Relaxed surfaces of COS (R3m)

Miller indices refer to the conventional cell with roughly a = 6.0 Å, c = 5.8 Å. A slab's termination, or an adsorbate's site, needn't be the most stable one. Unless it was free, the lattice is the bulk crystal's, which may come from another functional.

A (41-50) slab (10 C, 10 O and 10 S atoms), relaxed in r2SCAN+rVV10 with the first 12 atoms held:
30
Lattice="5.8213 0 0 -1.9404 9.1898 0 0 0 23.8325" pbc="T T F"
S 0.381 0.656 10.211
C 1.939 0.656 10.211
O 3.099 0.656 10.211
C -0.001 3.938 11.348
O 1.159 3.938 11.348
S 4.262 3.938 11.348
O -0.782 7.221 12.485
S 2.322 7.221 12.485
C 3.88 7.221 12.485
S 2.322 1.313 13.622
C 3.88 1.313 13.622
O 5.039 1.313 13.622
S 2.292 9.159 6.731
O -0.814 9.148 6.796
C 3.848 9.153 6.77
S 2.326 3.275 7.875
C 3.883 3.275 7.907
O 5.043 3.274 7.928
S 0.41 6.55 9.04
C 1.967 6.56 9.062
O 3.127 6.567 9.076
S 0.36 4.606 14.759
C 1.918 4.599 14.782
O 3.077 4.595 14.801
S -1.551 7.846 15.946
C 0.006 7.88 15.932
O 1.165 7.903 15.923
C 0.083 1.984 17.046
O 1.243 1.977 17.011
S 4.35 1.994 17.097

A (11-20) slab (5 C, 5 O and 5 S atoms), relaxed in r2SCAN+rVV10:
15
Lattice="3.9787 0 0 -1.1396 5.0821 0 0 0 25.6323" pbc="T T F"
S 2.103 3.71 6.742
O 0.58 1.005 6.778
C -1.122 5.073 6.765
S 2.642 1.185 9.794
C 3.398 2.547 9.799
O -0.017 3.561 9.803
C 3.959 0.003 12.816
O 0.544 1.016 12.816
S 2.061 3.724 12.816
S 2.642 1.185 15.838
C 3.398 2.547 15.833
O -0.017 3.561 15.83
O 0.58 1.005 18.854
S 2.103 3.71 18.89
C -1.122 5.073 18.868

A (41-50) slab (20 C, 20 O and 20 S atoms), relaxed in r2SCAN+rVV10 with the first 18 atoms held:
60
Lattice="5.8213 0 0 1.9404 18.3796 0 0 0 24.9695" pbc="T T F"
O 1.159 3.938 11.348
S 4.262 3.938 11.348
C 5.82 3.938 11.348
S 2.322 13.128 11.348
C 3.88 13.128 11.348
O 5.039 13.128 11.348
S 2.322 7.221 12.485
C 3.88 7.221 12.485
O 5.039 7.221 12.485
C 1.939 16.41 12.485
O 3.099 16.41 12.485
S 6.203 16.41 12.485
S 2.322 1.313 13.622
C 3.88 1.313 13.622
O 5.039 1.313 13.622
C 1.939 10.503 13.622
O 3.099 10.503 13.622
S 6.203 10.503 13.622
S 6.194 18.344 6.725
C 7.751 18.348 6.767
O 3.089 18.35 6.797
S 2.338 3.277 7.874
C 3.894 3.269 7.91
O 5.054 3.262 7.936
C 1.932 12.461 7.903
O 3.091 12.465 7.934
S 6.197 12.455 7.858
C 1.963 6.57 9.048
S 6.228 6.564 9.013
S 4.297 15.74 9.036
O 3.123 6.575 9.073
C 5.853 15.743 9.058
O 7.013 15.744 9.072
S 0.384 0.652 10.206
C 1.941 0.657 10.198
O 3.101 0.661 10.193
S 4.302 9.838 10.169
C 5.859 9.849 10.192
O 1.197 9.858 10.209
C 1.941 4.598 14.776
O 3.101 4.591 14.784
S 6.205 4.607 14.762
S 4.23 13.786 14.76
C 5.788 13.787 14.786
O 6.947 13.787 14.806
S 4.224 7.886 15.899
C 5.782 7.892 15.933
S 2.331 17.037 15.945
C 3.888 17.058 15.922
O 5.048 17.072 15.906
O 1.12 7.897 15.96
O 1.167 1.998 17.044
O 5.093 11.164 17.024
S 4.272 1.938 17.077
C 5.829 1.972 17.057
S 2.378 11.182 17.1
C 3.933 11.171 17.055
O 5.1 5.258 18.15
S 2.386 5.272 18.243
C 3.941 5.263 18.189

A (10-10) slab (18 C, 18 O and 18 S atoms), relaxed in r2SCAN+rVV10 with the first 24 atoms held:
54
Lattice="5.8213 0 0 0 12.0323 0 0 0 29.2304" pbc="T T F"
O 1.159 3.008 12.01
S 4.262 3.008 12.01
C 5.82 3.008 12.01
O 1.159 9.024 12.01
S 4.262 9.024 12.01
C 5.82 9.024 12.01
S 2.322 0 13.747
C 3.88 0 13.747
O 5.039 0 13.747
S 2.322 6.016 13.747
C 3.88 6.016 13.747
O 5.039 6.016 13.747
S 0.381 3.008 15.484
C 1.939 3.008 15.484
O 3.099 3.008 15.484
S 0.381 9.024 15.484
C 1.939 9.024 15.484
O 3.099 9.024 15.484
O 1.159 0 17.22
S 4.262 0 17.22
C 5.82 0 17.22
O 1.159 6.016 17.22
S 4.262 6.016 17.22
C 5.82 6.016 17.22
S 4.255 0.006 6.726
O 1.15 0.014 6.794
C 5.812 0.011 6.766
S 2.336 3.031 8.478
C 3.893 3.023 8.511
O 5.053 3.017 8.532
S 2.334 9.011 8.475
C 3.891 9.018 8.508
O 5.05 9.023 8.531
S 0.42 6.018 10.234
S 0.375 0.001 10.269
C 1.933 0.002 10.259
O 3.092 0.002 10.251
C 1.976 6.02 10.265
O 3.136 6.021 10.284
S 2.308 3.008 18.96
C 3.865 3.008 18.972
O 5.025 3.008 18.982
S 2.331 9.024 18.958
C 3.888 9.024 18.97
O 5.048 9.024 18.978
C 1.952 0.013 20.724
S 0.395 0.052 20.734
S 0.398 5.965 20.734
C 1.955 6.004 20.724
O 3.114 6.03 20.717
O 3.111 12.018 20.719
C 0.09 9.025 22.44
O 1.25 9.025 22.399
S 4.357 9.024 22.497

A (13-41) slab (10 C, 10 O and 10 S atoms), relaxed in r2SCAN+rVV10 with the first 12 atoms held:
30
Lattice="5.2083 0 0 -0.863 8.3269 0 0 0 26.8769" pbc="T T F"
S -0.291 6.763 11.007
C 0.87 5.794 11.383
O 1.734 5.073 11.662
S 4.047 3.143 12.41
C -0.001 2.174 12.785
O 0.863 1.453 13.065
S 2.313 7.85 13.812
C 3.474 6.881 14.188
O 4.338 6.16 14.467
S 1.442 4.229 15.215
C 2.603 3.261 15.59
O 3.467 2.54 15.87
S 4.057 1.054 6.715
C 5.164 0.044 7.137
O -0.081 7.619 7.445
S 2.266 5.629 8.142
C 3.462 4.713 8.538
O 4.35 4.027 8.83
S 1.444 2.065 9.611
C 2.61 1.086 9.942
O 3.479 0.358 10.184
S 0.577 0.606 16.636
C 0.867 7.956 17.015
O 1.726 7.229 17.293
S 4.046 5.277 18.084
C 0.031 4.335 18.422
O 0.92 3.635 18.674
S 3.235 1.647 19.524
C 4.385 0.643 19.841
O -0.832 8.223 20.076

A (02-21) slab (7 C, 7 O and 7 S atoms), relaxed in r2SCAN+rVV10 with the first 9 atoms held:
21
Lattice="5.2083 0 0 -1.7336 4.9113 0 0 0 28.977" pbc="T T F"
S -1.162 4.507 11.556
C -0.001 3.685 12.192
O 0.863 3.074 12.666
S 3.176 1.438 13.934
C 4.337 0.617 14.57
O 5.201 0.005 15.044
S 0.572 3.28 16.311
C 1.733 2.459 16.948
O 2.597 1.848 17.421
S 4.036 0.83 6.676
C 5.172 0.026 7.376
O -0.922 4.337 7.889
S 1.416 2.683 9.175
C 2.595 1.849 9.761
O 3.473 1.228 10.191
S 4.915 0.207 18.715
C -0.861 4.294 19.341
O 0.006 3.68 19.802
S 2.331 2.036 21.166
C 3.507 1.203 21.761
O 4.381 0.585 22.202

A (21-31) slab (8 C, 8 O and 8 S atoms), relaxed in r2SCAN+rVV10 with the first 9 atoms held:
24
Lattice="3.9787 0 0 2.2693 8.1951 0 0 0 27.5286" pbc="T T F"
C 3.408 1.259 11.03
O 3.974 2.2 11.402
S 1.509 4.721 12.396
C 2.269 5.986 12.895
O 2.834 6.928 13.267
S 2.079 1.253 14.262
C 2.839 2.518 14.761
O 3.404 3.46 15.132
S 4.918 5.98 16.127
S 5.475 6.858 6.736
C 6.216 8.137 7.228
O 0.524 0.892 7.588
S 2.11 3.449 8.626
C 2.85 4.716 9.15
O 3.402 5.66 9.532
S 4.919 8.188 10.529
C 5.677 7.251 16.615
O 3.974 0.002 16.972
S 1.491 2.538 17.973
C 2.248 3.782 18.528
O 2.81 4.708 18.939
S 4.412 7.306 19.949
C 2.866 0.422 20.382
O 3.404 1.396 20.705

A (10-11) slab (4 C, 4 O and 4 S atoms), relaxed in r2SCAN+rVV10 with the first 6 atoms held:
12
Lattice="3.9787 0 0 -0.5698 3.9377 0 0 0 27.0592" pbc="T T F"
S 2.079 2.401 10.682
C 2.839 3.279 11.721
O 3.404 3.932 12.495
S 1.509 1.743 14.565
C 2.269 2.621 15.604
O 2.834 3.274 16.377
S 2.663 3.076 6.716
C 3.406 3.934 7.786
O 0.554 0.64 8.571
S 0.946 1.093 18.5
C 1.69 1.952 19.572
O 2.24 2.587 20.366

A (31-42) slab (10 C, 10 O and 10 S atoms), relaxed in r2SCAN+rVV10 with the first 10 atoms held:
30
Lattice="3.9787 0 0 1.6995 11.8112 0 0 0 26.4572" pbc="T T F"
C 3.408 0.654 11.376
O 3.974 1.525 11.891
S 4.918 7.576 11.977
C 1.699 8.746 12.67
O 2.265 9.617 13.186
S 1.509 3.857 13.272
C 2.269 5.027 13.964
O 2.834 5.898 14.48
S 2.079 0.138 14.566
C 2.839 1.308 15.259
S 4.891 10.59 6.725
C 5.635 11.774 7.415
O 0.514 0.843 7.919
S 1.535 6.894 8.024
C 2.272 8.062 8.748
S 2.104 3.204 9.35
O 2.823 8.932 9.277
C 2.849 4.373 10.062
O 3.405 5.246 10.583
S 4.348 11.293 10.682
O 3.405 2.181 15.766
S 4.339 8.239 15.883
C 5.096 9.4 16.598
O 1.681 10.263 17.127
S 0.93 4.551 17.162
C 1.675 5.71 17.895
O 2.226 6.572 18.436
S 1.575 0.839 18.561
C 2.303 2.061 19.202
O 2.844 2.966 19.68

A (12-32) slab (10 C, 10 O and 10 S atoms), relaxed in r2SCAN+rVV10 with the first 14 atoms held:
30
Lattice="5.2083 0 0 -0.8705 7.16 0 0 0 29.802" pbc="T T F"
O -0.007 2.524 11.585
S -0.299 6.174 11.693
C 0.862 6.737 12.566
O 1.726 7.157 13.216
S 2.305 3.646 13.324
C 3.466 4.21 14.197
O 4.33 4.629 14.847
S 4.91 1.119 14.955
C 0.862 1.682 15.828
O 1.726 2.102 16.478
S 1.435 5.751 16.586
C 2.596 6.315 17.459
O 3.46 6.734 18.109
S 4.039 3.224 18.217
S 3.171 6.722 6.7
C 4.319 7.158 7.659
S 0.582 3.984 8.341
O 0.84 0.324 8.364
C 1.714 4.622 9.204
O 2.559 5.095 9.838
S 3.157 1.55 10.081
C 4.329 2.109 10.947
C -0.002 3.786 19.088
O 0.866 4.203 19.729
S 1.452 0.703 19.856
C 2.597 1.269 20.754
O 3.446 1.691 21.416
S 3.185 5.324 21.59
C 4.285 6.044 22.43
O -0.107 6.578 23.053

A (11-23) slab (10 C, 10 O and 10 S atoms), relaxed in r2SCAN+rVV10 with the first 15 atoms held:
30
Lattice="3.9787 0 0 0.5698 9.3751 0 0 0 30.5591" pbc="T T F"
C 3.408 2.207 11.37
S 2.649 8.367 11.692
O 3.974 1.933 12.345
C 3.408 7.998 13.001
S 2.079 4.782 13.322
O 3.974 7.724 13.975
C 2.839 4.414 14.632
S 1.509 1.198 14.953
O 3.404 4.139 15.606
C 2.269 0.83 16.262
S 1.509 6.989 16.584
O 2.834 0.555 17.237
C 2.269 6.621 17.893
S 0.939 3.405 18.214
O 2.834 6.346 18.867
S 3.307 0.448 6.77
C 0.043 0.004 8.082
S 3.259 6.084 8.31
O 1.149 9.048 9.053
C 4.004 5.792 9.651
S 2.655 2.577 10.053
O 0.582 5.569 10.638
C 1.688 3.033 19.535
S 0.929 9.177 19.899
O 2.242 2.756 20.51
C 1.689 8.909 21.239
S 0.371 5.623 21.544
O 2.252 8.713 22.228
C 1.106 4.871 22.7
O 1.651 4.311 23.552

A (01-12) slab (7 C, 7 O and 7 S atoms), relaxed in r2SCAN+rVV10 with the first 11 atoms held:
21
Lattice="3.9787 0 0 0 6.0161 0 0 0 31.2186" pbc="T T F"
O 3.974 3.008 11.713
S 2.079 0 11.882
C 2.839 0 13.242
O 3.404 0 14.254
S 1.509 3.008 14.423
C 2.269 3.008 15.783
O 2.834 3.008 16.796
S 0.939 0 16.964
C 1.699 0 18.324
O 2.265 0 19.337
S 0.369 3.008 19.505
S 3.341 0 6.731
C 0.082 0 8.115
O 0.621 0 9.137
S 2.663 3.008 9.333
C 3.414 3.008 10.703
C 1.12 3.008 20.878
O 1.676 3.008 21.89
S 3.741 0 22.068
C 0.514 0 23.438
O 1.072 0 24.45

A (0001) slab (9 C, 9 O and 9 S atoms), relaxed in r2SCAN+rVV10 with the first 13 atoms held:
27
Lattice="6.0161 0 0 3.0081 5.2101 0 0 0 31.8411" pbc="T T F"
C 3.008 1.737 12.239
S 0 0 12.621
O 3.008 1.737 13.398
C 0 0 14.179
S 6.016 3.473 14.562
O 0 0 15.339
C 6.016 3.473 16.12
S 3.008 1.737 16.502
O 6.016 3.473 17.279
C 3.008 1.737 18.06
S 0 0 18.443
O 3.008 1.737 19.22
C 0 0 20
S 0 0 6.773
C 0 0 8.332
S 6.016 3.473 8.689
O 0 0 9.488
C 6.016 3.473 10.252
S 3.008 1.737 10.676
O 6.016 3.473 11.406
S 6.016 3.473 20.424
O 0 0 21.155
C 6.016 3.473 21.988
S 3.008 1.737 22.327
O 6.016 3.473 23.143
C 3.008 1.737 23.891
O 3.008 1.737 25.046

A (10-14) slab (10 C, 10 O and 10 S atoms), relaxed in r2SCAN+rVV10 with the first 12 atoms held:
30
Lattice="6.0161 0 0 0 7.2128 0 0 0 28.8325" pbc="T T F"
O 0 2.512 12.221
S 0 6.066 12.407
C 3.008 0.629 12.505
O 3.008 0.317 13.622
S 3.008 3.871 13.808
C 0 5.647 13.907
O 0 5.335 15.024
S 0 1.677 15.21
C 3.008 3.452 15.309
O 3.008 3.14 16.426
S 3.008 6.695 16.612
C 0 1.258 16.71
S 0 0.458 6.801
S 3.008 5.328 8.124
C 0 7.198 8.286
O 0 6.844 9.387
S 0 3.221 9.597
C 3.008 4.989 9.648
O 3.008 4.734 10.775
S 3.008 1.048 11
C 0 2.816 11.107
O 0 0.944 17.822
S 0 4.509 18.053
C 3.008 6.299 18.125
O 3.008 6.005 19.242
S 3.008 2.322 19.437
C 0 4.117 19.567
O 0 3.829 20.685
C 3.008 1.662 20.854
O 3.008 1.169 21.898
